Relaxed surfaces of MgLi2Cl4 (Fd-3m)

Miller indices refer to the conventional cell with roughly a = 10.4 Å. A slab's termination, or an adsorbate's site, needn't be the most stable one. Unless it was free, the lattice is the bulk crystal's, which may come from another functional.

A (100) slab (16 Cl, 8 Li and 4 Mg atoms), relaxed in r2SCAN+rVV10:
28
Lattice="7.3559 0 0 0 7.3559 0 0 0 24.8342" pbc="T T F"
Cl 5.539 1.89 6.979
Cl 5.539 5.466 6.979
Li 4.646 0 7.621
Mg 5.433 3.678 8.389
Cl 0.053 0 9.728
Cl 3.529 0 9.72
Cl 3.46 3.678 9.787
Cl 7.346 3.678 9.866
Li 1.672 1.833 9.982
Li 1.672 5.523 9.982
Mg 5.495 0 11.055
Cl 1.758 1.918 12.415
Cl 5.436 1.918 12.419
Li 3.592 3.678 12.378
Cl 1.758 5.438 12.415
Cl 5.436 5.438 12.419
Li 7.27 3.678 12.456
Mg 1.817 0 13.779
Li 5.35 1.833 14.852
Li 5.35 5.523 14.852
Cl 3.668 3.678 14.968
Cl 7.138 3.678 15.047
Cl 3.731 0 15.107
Cl 7.207 0 15.114
Mg 1.755 3.678 16.446
Li 0.968 0 17.213
Cl 1.861 1.89 17.855
Cl 1.861 5.466 17.855

A (111) slab (32 Cl, 16 Li and 8 Mg atoms), relaxed in r2SCAN+rVV10:
56
Lattice="7.3559 0 0 0 12.7407 0 0 0 26.3321" pbc="T T F"
Li 5.594 5.265 7.999
Li 3.483 8.676 7.985
Li 3.728 2.002 8.088
Cl 3.639 6.372 8.332
Cl 7.275 0.064 8.501
Cl 1.8 3.115 8.466
Cl 5.608 3.134 8.627
Cl 0 6.484 8.578
Cl 5.5 9.445 8.594
Cl 3.504 12.59 8.608
Cl 1.618 9.58 8.675
Mg 1.812 5.243 9.381
Mg 5.52 11.666 9.391
Li 1.563 0.793 9.972
Li 5.822 7.664 10.205
Mg 1.872 9.59 10.945
Mg 5.558 3.166 10.999
Cl 3.599 2.061 11.591
Cl 5.567 5.441 11.599
Cl 0.128 2.069 11.7
Cl 1.875 5.324 11.719
Cl 3.807 8.439 11.672
Cl 5.544 11.65 11.76
Cl 1.835 11.781 11.765
Cl 0.003 8.464 11.855
Li 3.699 0.019 13.112
Li 1.88 3.138 13.11
Li 3.722 6.396 13.117
Li 0.044 6.345 13.215
Li 5.558 9.603 13.222
Li 0.022 12.721 13.22
Cl 3.68 4.277 14.477
Cl 5.513 0.96 14.567
Cl 1.866 1.091 14.572
Cl 5.553 7.417 14.613
Cl 3.806 10.672 14.632
Cl 0.129 4.302 14.66
Cl 1.889 7.3 14.733
Cl 7.277 10.68 14.741
Mg 1.88 9.575 15.333
Mg 5.55 3.151 15.387
Li 2.144 5.077 16.127
Li 5.241 11.948 16.36
Mg 1.842 1.075 16.941
Mg 5.49 7.498 16.952
Cl 7.182 0.15 17.725
Cl 5.296 3.161 17.657
Cl 1.822 3.296 17.738
Cl 1.93 9.607 17.705
Cl 3.678 6.257 17.754
Cl 3.597 12.677 17.831
Cl 5.478 9.626 17.866
Cl 7.317 6.369 18
Li 0.05 10.739 18.245
Li 7.161 4.065 18.347
Li 1.916 7.476 18.333

A (210) slab (40 Cl, 20 Li and 10 Mg atoms), relaxed in r2SCAN+rVV10 with the first 22 atoms held:
70
Lattice="10.4028 0 0 -5.2014 11.6306 0 0 0 26.1001" pbc="T T F"
Mg 3.901 6.397 11.305
Cl 0.056 10.443 11.812
Cl 2.545 4.578 11.912
Li 0 4.652 11.887
Cl 7.858 4.727 11.862
Li 2.601 10.468 11.887
Cl 5.146 10.492 11.962
Mg 6.502 2.908 12.469
Cl 2.545 1.238 13.025
Cl -0.056 6.953 12.975
Cl 7.858 1.088 13.075
Li 0 1.163 13.05
Li -2.601 6.978 13.05
Cl 5.257 7.003 13.125
Mg -1.3 11.049 13.632
Cl 0.056 3.464 14.138
Li 2.601 3.489 14.213
Cl -2.656 9.23 14.238
Li 5.201 9.305 14.213
Cl 2.656 9.379 14.188
Cl 5.146 3.514 14.288
Mg 1.3 7.56 14.795
Cl 2.586 7.132 6.858
Cl -0.224 1.702 6.959
Li 1.806 1.282 7.713
Cl 2.833 3.424 8.243
Mg 1.801 5.548 8.208
Cl 5.056 9.565 8.209
Cl 7.509 3.726 8.334
Li 2.627 9.129 8.288
Cl 0.204 9.451 8.385
Li 5.226 3.708 8.823
Mg 8.958 1.941 8.898
Cl 5.121 5.943 9.393
Cl 2.672 0.075 9.494
Cl -0.08 5.791 9.536
Cl 7.709 0.093 9.597
Li 0.084 11.383 9.616
Li 7.623 5.774 9.654
Mg -4.015 9.87 10.024
Li -0.059 8.253 10.369
Cl -2.584 8.065 10.65
Cl 2.51 8.151 10.647
Cl 5.096 2.278 10.681
Cl 0.064 2.38 10.716
Li 2.587 2.252 10.792
Cl 5.239 0.173 15.383
Cl 5.147 11.526 15.354
Li 7.851 0.106 15.476
Cl 2.625 5.723 15.454
Cl 7.763 5.88 15.488
Li 5.198 5.747 15.755
Mg -1.18 4.093 16.079
Li -2.655 8.196 16.425
Li 5.513 2.572 16.469
Cl -0.071 7.978 16.643
Cl 5.284 8.171 16.577
Cl 2.47 2.066 16.722
Cl 7.88 2.283 16.652
Li -0.04 10.304 17.156
Mg 1.289 0.11 17.293
Li 2.672 4.281 17.508
Cl 2.172 10.576 17.612
Cl 4.959 4.438 17.704
Cl -2.242 10.151 17.796
Cl 0.231 4.632 17.933
Mg 3.935 9.196 18.268
Li 0.913 6.798 18.39
Cl 5.178 11.038 19.135
Cl 2.888 7.388 19.306

A (110) slab (24 Cl, 12 Li and 6 Mg atoms), relaxed in r2SCAN+rVV10 with the first 20 atoms held:
42
Lattice="7.3559 0 0 0 10.4028 0 0 0 25.5113" pbc="T T F"
Cl 5.517 5.146 10.838
Cl 1.839 5.257 10.838
Li 5.517 2.601 10.917
Li 1.839 7.802 10.917
Cl 5.517 0.056 10.995
Cl 1.839 10.347 10.995
Li 0 0 12.756
Li 3.678 0 12.756
Cl 3.757 2.545 12.756
Cl 7.277 2.545 12.756
Mg 1.839 3.901 12.756
Mg 5.517 6.502 12.756
Cl 0.079 7.858 12.756
Cl 3.599 7.858 12.756
Cl 5.517 0.056 14.516
Cl 1.839 10.347 14.516
Li 5.517 2.601 14.595
Li 1.839 7.802 14.595
Cl 5.517 5.146 14.673
Cl 1.839 5.257 14.673
Cl 5.931 10.133 7.124
Li 0.57 9.097 7.249
Cl 2.336 0.044 7.296
Cl 0.004 2.799 9.039
Cl 3.576 7.525 9.034
Cl 7.33 7.57 9.021
Mg 1.914 1.427 9.083
Cl 3.788 2.854 9.071
Mg 5.358 9.056 9.054
Li 0.008 5.123 9.387
Li 3.683 5.172 9.389
Li 0.008 5.123 16.124
Li 3.683 5.172 16.122
Mg 1.914 1.427 16.428
Cl 3.788 2.854 16.44
Cl 0.004 2.799 16.472
Cl 3.576 7.525 16.477
Cl 7.33 7.57 16.49
Mg 5.358 9.056 16.457
Cl 2.336 0.044 18.215
Li 0.57 9.097 18.263
Cl 5.931 10.133 18.388
